Relaxed structures from a DFT study of these cases:
- atomic N on the ferromagnetic Co(0001) surface; 2.1 N atoms/nm²
- subsurface interstitial N under the ferromagnetic Co(0001) surface; 2.1 N atoms/nm²
- inward diffusion of N at the ferromagnetic Co(0001) surface; 2.1 N atoms/nm²
- outward diffusion of N at the ferromagnetic Co(0001) surface; 2.1 N atoms/nm²
- the transition state for diffusion of N into the ferromagnetic Co(0001) surface; 2.1 N atoms/nm²

They can include metastable forms, forms that only their symmetry keeps from distorting, and reference structures, such as a clean host or a free molecule. Many lattices were held, and may come from another functional. Learned potentials proposed many of the starting structures, and made any amorphous part.

A slab (54 Co and 1 N atoms, net moment 83.6 μB), relaxed in rev-vdW-DF2 with the first 18 atoms held:
55
Lattice="7.4199 0 0 -3.7099 6.4258 0 0 0 23.5" pbc="T T F"
Co 0 1.428 5.5
Co 2.473 1.428 5.5
Co 4.947 1.428 5.5
Co -1.237 3.57 5.5
Co 1.237 3.57 5.5
Co 3.71 3.57 5.5
Co -2.473 5.712 5.5
Co 0 5.712 5.5
Co 2.473 5.712 5.5
Co 1.237 0.714 7.497
Co 3.71 0.714 7.497
Co 6.183 0.714 7.497
Co 0 2.856 7.497
Co 2.473 2.856 7.497
Co 4.947 2.856 7.497
Co -1.237 4.998 7.497
Co 1.237 4.998 7.497
Co 3.71 4.998 7.497
Co 0 1.428 9.514
Co 2.473 1.428 9.518
Co 4.946 1.428 9.514
Co -1.237 3.57 9.515
Co 1.237 3.57 9.514
Co 3.709 3.57 9.514
Co -2.473 5.712 9.514
Co 0 5.712 9.514
Co 2.473 5.712 9.527
Co 1.237 0.714 11.496
Co 3.71 0.714 11.496
Co 6.183 0.718 11.496
Co 0.003 2.854 11.496
Co 2.473 2.856 11.496
Co 4.943 2.854 11.496
Co -1.237 5.002 11.496
Co 1.233 4.996 11.496
Co 3.713 4.996 11.496
Co -0.002 1.424 13.52
Co 2.473 1.428 13.51
Co 4.948 1.424 13.52
Co -1.237 3.57 13.501
Co 1.238 3.573 13.52
Co 3.708 3.573 13.52
Co -2.477 5.712 13.52
Co 0.004 5.712 13.52
Co 2.473 5.712 13.488
Co -0.004 2.858 15.443
Co 4.95 2.858 15.443
Co -1.237 4.993 15.443
Co 1.264 0.73 15.451
Co 3.682 0.73 15.45
Co 6.183 0.768 15.518
Co 2.473 2.824 15.45
Co 1.189 4.97 15.518
Co 3.756 4.971 15.518
N 2.473 5.711 16.468

A slab (54 Co and 1 N atoms, net moment 84.2 μB), relaxed in rev-vdW-DF2 with the first 18 atoms held:
55
Lattice="7.4199 0 0 -3.7099 6.4258 0 0 0 23.5" pbc="T T F"
Co 0 1.428 5.5
Co 2.473 1.428 5.5
Co 4.947 1.428 5.5
Co -1.237 3.57 5.5
Co 1.237 3.57 5.5
Co 3.71 3.57 5.5
Co -2.473 5.712 5.5
Co 0 5.712 5.5
Co 2.473 5.712 5.5
Co 1.237 0.714 7.497
Co 3.71 0.714 7.497
Co 6.183 0.714 7.497
Co 0 2.856 7.497
Co 2.473 2.856 7.497
Co 4.947 2.856 7.497
Co -1.237 4.998 7.497
Co 1.237 4.998 7.497
Co 3.71 4.998 7.497
Co 0 1.43 9.516
Co 2.473 1.428 9.511
Co 4.947 1.428 9.512
Co -1.236 3.571 9.516
Co 1.236 3.571 9.516
Co 3.71 3.57 9.511
Co -2.472 5.711 9.516
Co 0 5.711 9.516
Co 2.472 5.711 9.516
Co 1.235 0.713 11.494
Co 3.71 0.71 11.496
Co 6.185 0.713 11.494
Co 0 2.856 11.502
Co 2.47 2.858 11.496
Co 4.95 2.858 11.496
Co -1.237 4.998 11.502
Co 1.237 4.998 11.502
Co 3.71 5 11.494
Co 0 1.427 13.501
Co 2.472 1.427 13.496
Co 4.948 1.427 13.496
Co -1.237 3.57 13.528
Co 1.237 3.57 13.528
Co 3.71 3.572 13.496
Co -2.474 5.712 13.501
Co 0 5.712 13.528
Co 2.474 5.712 13.501
Co 1.237 0.714 15.441
Co 3.71 0.738 15.438
Co 6.183 0.714 15.441
Co 2.494 2.844 15.438
Co 4.926 2.844 15.438
Co 3.71 4.998 15.441
Co 0 2.821 15.556
Co -1.267 5.015 15.556
Co 1.267 5.015 15.556
N 0 4.284 16.557

A slab (54 Co and 1 N atoms, net moment 84.8 μB), relaxed in rev-vdW-DF2 with the first 18 atoms held:
55
Lattice="7.4199 0 0 -3.7099 6.4258 0 0 0 23.5" pbc="T T F"
Co 0 1.428 5.5
Co 2.473 1.428 5.5
Co 4.947 1.428 5.5
Co -1.237 3.57 5.5
Co 1.237 3.57 5.5
Co 3.71 3.57 5.5
Co -2.473 5.712 5.5
Co 0 5.712 5.5
Co 2.473 5.712 5.5
Co 1.237 0.714 7.497
Co 3.71 0.714 7.497
Co 6.183 0.714 7.497
Co 0 2.856 7.497
Co 2.473 2.856 7.497
Co 4.947 2.856 7.497
Co -1.237 4.998 7.497
Co 1.237 4.998 7.497
Co 3.71 4.998 7.497
Co -0.009 1.423 9.507
Co 2.483 1.423 9.507
Co 4.946 1.429 9.52
Co -1.247 3.575 9.509
Co 1.237 3.58 9.507
Co 3.72 3.575 9.509
Co -2.473 5.7 9.509
Co -0.001 5.711 9.52
Co 2.474 5.711 9.52
Co 1.237 0.644 11.478
Co 3.735 0.699 11.507
Co 6.158 0.699 11.507
Co -0.06 2.89 11.478
Co 2.533 2.89 11.478
Co 4.946 2.862 11.518
Co -1.242 4.994 11.518
Co 1.237 5.027 11.507
Co 3.715 4.994 11.518
N 1.236 2.141 12.546
Co -0.07 1.387 13.615
Co 2.543 1.387 13.614
Co 4.946 1.426 13.573
Co -1.263 3.584 13.581
Co 1.236 3.65 13.614
Co 3.736 3.584 13.581
Co -2.474 5.681 13.581
Co 0.001 5.712 13.573
Co 2.471 5.713 13.573
Co 1.236 0.702 15.549
Co 3.721 0.707 15.55
Co 6.172 0.707 15.55
Co -0.01 2.861 15.549
Co 2.483 2.861 15.549
Co 4.946 2.853 15.533
Co -1.235 4.999 15.533
Co 1.236 5.01 15.55
Co 3.708 4.999 15.533

A slab (54 Co and 1 N atoms, net moment 83.5 μB), relaxed in rev-vdW-DF2 with the first 18 atoms held:
55
Lattice="7.4199 0 0 -3.7099 6.4258 0 0 0 23.5" pbc="T T F"
Co 0 1.428 5.5
Co 2.473 1.428 5.5
Co 4.947 1.428 5.5
Co -1.237 3.57 5.5
Co 1.237 3.57 5.5
Co 3.71 3.57 5.5
Co -2.473 5.712 5.5
Co 0 5.712 5.5
Co 2.473 5.712 5.5
Co 1.237 0.714 7.497
Co 3.71 0.714 7.497
Co 6.183 0.714 7.497
Co 0 2.856 7.497
Co 2.473 2.856 7.497
Co 4.947 2.856 7.497
Co -1.237 4.998 7.497
Co 1.237 4.998 7.497
Co 3.71 4.998 7.497
Co 0 1.428 9.471
Co 2.489 1.436 9.512
Co 4.931 1.436 9.512
Co -1.251 3.579 9.512
Co 1.251 3.579 9.512
Co 3.71 3.57 9.528
Co -2.473 5.694 9.512
Co 0 5.712 9.536
Co 2.473 5.694 9.512
Co 1.338 0.655 11.434
Co 6.082 0.655 11.434
Co 0 2.972 11.433
Co 3.71 0.72 11.543
Co 2.495 2.868 11.534
Co 4.925 2.868 11.534
Co -1.243 4.994 11.543
Co 1.243 4.994 11.543
Co 3.71 4.972 11.534
N 0 1.428 12.233
Co 2.48 1.423 13.61
Co 4.94 1.423 13.61
Co -1.236 3.575 13.61
Co 1.236 3.575 13.61
Co 3.71 3.569 13.587
Co -2.467 5.707 13.61
Co 0 5.71 13.57
Co 2.467 5.707 13.61
Co 0 1.426 13.964
Co 3.71 0.709 15.536
Co -1.234 4.998 15.536
Co 1.234 4.998 15.536
Co 2.478 2.857 15.553
Co 4.942 2.857 15.553
Co 3.71 4.991 15.553
Co 1.288 0.683 15.689
Co 6.132 0.683 15.689
Co 0 2.913 15.688

A slab (54 Co and 1 N atoms, net moment 82.6 μB), relaxed in rev-vdW-DF2 with the first 18 atoms held:
55
Lattice="7.4199 0 0 -3.7099 6.4258 0 0 0 23.5" pbc="T T F"
Co 0 1.428 5.5
Co 2.473 1.428 5.5
Co 4.947 1.428 5.5
Co -1.237 3.57 5.5
Co 1.237 3.57 5.5
Co 3.71 3.57 5.5
Co -2.473 5.712 5.5
Co 0 5.712 5.5
Co 2.473 5.712 5.5
Co 1.237 0.714 7.497
Co 3.71 0.714 7.497
Co 6.183 0.714 7.497
Co 0 2.856 7.497
Co 2.473 2.856 7.497
Co 4.947 2.856 7.497
Co -1.237 4.998 7.497
Co 1.237 4.998 7.497
Co 3.71 4.998 7.497
Co 3.71 3.57 9.294
Co 2.464 1.417 9.543
Co 4.956 1.418 9.543
Co -1.223 3.567 9.543
Co 1.222 3.567 9.543
Co -2.469 5.726 9.543
Co 0 5.712 9.549
Co 2.469 5.726 9.543
Co 0 1.428 9.554
N 3.71 3.573 11.001
Co 1.245 0.711 11.549
Co 6.175 0.711 11.549
Co 0 2.866 11.549
Co 3.71 0.689 11.563
Co -1.214 5.011 11.563
Co 1.214 5.011 11.563
Co 2.345 2.783 11.71
Co 5.074 2.783 11.71
Co 3.71 5.149 11.711
Co 0 1.429 13.608
Co 2.478 1.407 13.648
Co 4.942 1.407 13.648
Co -1.22 3.586 13.648
Co 1.22 3.586 13.648
Co -2.451 5.721 13.648
Co 0 5.713 13.634
Co 2.451 5.721 13.648
Co 3.71 3.572 13.675
Co 1.23 0.719 15.574
Co 3.71 0.714 15.594
Co 6.19 0.719 15.574
Co 0 2.85 15.574
Co 2.469 2.855 15.585
Co 4.951 2.855 15.585
Co -1.236 5 15.594
Co 1.236 5 15.594
Co 3.71 5.005 15.585

A slab (54 Co and 1 N atoms, net moment 84.2 μB), relaxed in rev-vdW-DF2 with the first 18 atoms held:
55
Lattice="7.4199 0 0 -3.7099 6.4258 0 0 0 23.5" pbc="T T F"
Co 0 1.428 5.5
Co 2.473 1.428 5.5
Co 4.947 1.428 5.5
Co -1.237 3.57 5.5
Co 1.237 3.57 5.5
Co 3.71 3.57 5.5
Co -2.473 5.712 5.5
Co 0 5.712 5.5
Co 2.473 5.712 5.5
Co 1.237 0.714 7.497
Co 3.71 0.714 7.497
Co 6.183 0.714 7.497
Co 0 2.856 7.497
Co 2.473 2.856 7.497
Co 4.947 2.856 7.497
Co -1.237 4.998 7.497
Co 1.237 4.998 7.497
Co 3.71 4.998 7.497
Co 0 1.427 9.513
Co 2.473 1.428 9.511
Co 4.947 1.428 9.511
Co -1.237 3.57 9.517
Co 1.237 3.57 9.517
Co 3.71 3.57 9.511
Co -2.474 5.712 9.513
Co 0 5.712 9.517
Co 2.474 5.712 9.513
Co 1.232 0.712 11.502
Co 3.71 0.71 11.494
Co 6.187 0.712 11.502
Co 0 2.855 11.493
Co 2.47 2.858 11.494
Co 4.95 2.858 11.494
Co -1.237 4.998 11.493
Co 1.237 4.998 11.493
Co 3.71 5.003 11.502
Co 0 1.417 13.525
Co 2.431 1.403 13.495
Co 4.989 1.403 13.495
Co -1.216 3.582 13.508
Co 1.216 3.582 13.508
Co 3.71 3.62 13.495
Co -2.483 5.717 13.525
Co 0 5.688 13.508
Co 2.483 5.717 13.525
N 3.71 2.142 14.692
Co 1.2 0.693 15.513
Co 6.22 0.693 15.513
Co 0 2.864 15.467
Co -1.23 4.994 15.467
Co 1.23 4.994 15.467
Co 3.71 5.04 15.513
Co 3.71 0.571 15.579
Co 2.349 2.927 15.58
Co 5.071 2.928 15.58

A slab (54 Co and 1 N atoms, net moment 82.7 μB), relaxed in rev-vdW-DF2 with the first 18 atoms held:
55
Lattice="7.4199 0 0 -3.7099 6.4258 0 0 0 23.5" pbc="T T F"
Co 0 1.428 5.5
Co 2.473 1.428 5.5
Co 4.947 1.428 5.5
Co -1.237 3.57 5.5
Co 1.237 3.57 5.5
Co 3.71 3.57 5.5
Co -2.473 5.712 5.5
Co 0 5.712 5.5
Co 2.473 5.712 5.5
Co 1.237 0.714 7.497
Co 3.71 0.714 7.497
Co 6.183 0.714 7.497
Co 0 2.856 7.497
Co 2.473 2.856 7.497
Co 4.947 2.856 7.497
Co -1.237 4.998 7.497
Co 1.237 4.998 7.497
Co 3.71 4.998 7.497
Co -0.032 1.446 9.466
Co 2.505 1.446 9.466
Co 4.946 1.428 9.547
Co -1.237 3.57 9.547
Co 1.237 3.574 9.535
Co 3.71 3.57 9.547
Co -2.473 5.675 9.466
Co 0.003 5.71 9.535
Co 2.47 5.71 9.535
Co 1.236 0.714 11.237
Co 3.721 0.719 11.527
Co 6.172 0.719 11.527
Co -0.01 2.863 11.527
Co 2.483 2.863 11.527
Co -1.236 4.986 11.527
Co 1.237 4.998 11.539
Co 3.709 4.986 11.527
Co 4.947 2.856 11.553
N 1.236 0.714 12.948
Co 4.946 1.416 13.591
Co -1.226 3.576 13.591
Co 1.237 3.59 13.599
Co 3.699 3.576 13.591
Co 0.017 5.702 13.599
Co 2.456 5.702 13.6
Co -0.117 1.495 13.713
Co 2.589 1.495 13.713
Co -2.473 5.577 13.713
Co 4.947 2.856 15.541
Co 3.732 0.698 15.599
Co 6.161 0.698 15.599
Co 0.003 2.884 15.599
Co 2.471 2.884 15.599
Co -1.211 4.987 15.599
Co 1.237 4.998 15.556
Co 3.685 4.987 15.599
Co 1.237 0.714 15.653

A slab (54 Co and 1 N atoms, net moment 82.7 μB), relaxed in rev-vdW-DF2 with the first 18 atoms held:
55
Lattice="7.4199 0 0 -3.7099 6.4258 0 0 0 23.5" pbc="T T F"
Co 0 1.428 5.5
Co 2.473 1.428 5.5
Co 4.947 1.428 5.5
Co -1.237 3.57 5.5
Co 1.237 3.57 5.5
Co 3.71 3.57 5.5
Co -2.473 5.712 5.5
Co 0 5.712 5.5
Co 2.473 5.712 5.5
Co 1.237 0.714 7.497
Co 3.71 0.714 7.497
Co 6.183 0.714 7.497
Co 0 2.856 7.497
Co 2.473 2.856 7.497
Co 4.947 2.856 7.497
Co -1.237 4.998 7.497
Co 1.237 4.998 7.497
Co 3.71 4.998 7.497
Co -0.003 1.43 9.513
Co 2.477 1.43 9.513
Co 4.946 1.43 9.518
Co -1.238 3.569 9.518
Co 1.236 3.57 9.515
Co 3.711 3.569 9.518
Co -2.473 5.708 9.513
Co 0 5.712 9.515
Co 2.473 5.712 9.515
Co 1.236 0.714 11.46
Co 3.718 0.708 11.495
Co 6.175 0.708 11.495
Co 0.001 2.866 11.495
Co 2.472 2.866 11.495
Co 4.946 2.856 11.507
Co -1.228 4.994 11.495
Co 1.236 4.998 11.49
Co 3.7 4.994 11.495
Co 4.946 1.423 13.537
Co -0.056 1.46 13.467
Co 2.529 1.46 13.467
Co -1.233 3.572 13.537
Co 1.236 3.59 13.533
Co 3.706 3.572 13.537
Co -2.474 5.647 13.467
Co 0.018 5.701 13.534
Co 2.455 5.701 13.533
N 1.236 0.714 14.453
Co 3.727 0.712 15.518
Co 6.164 0.712 15.518
Co -0.008 2.872 15.518
Co 2.48 2.872 15.518
Co 4.946 2.856 15.477
Co -1.227 4.983 15.518
Co 1.236 4.998 15.491
Co 3.699 4.983 15.518
Co 1.236 0.714 16.131
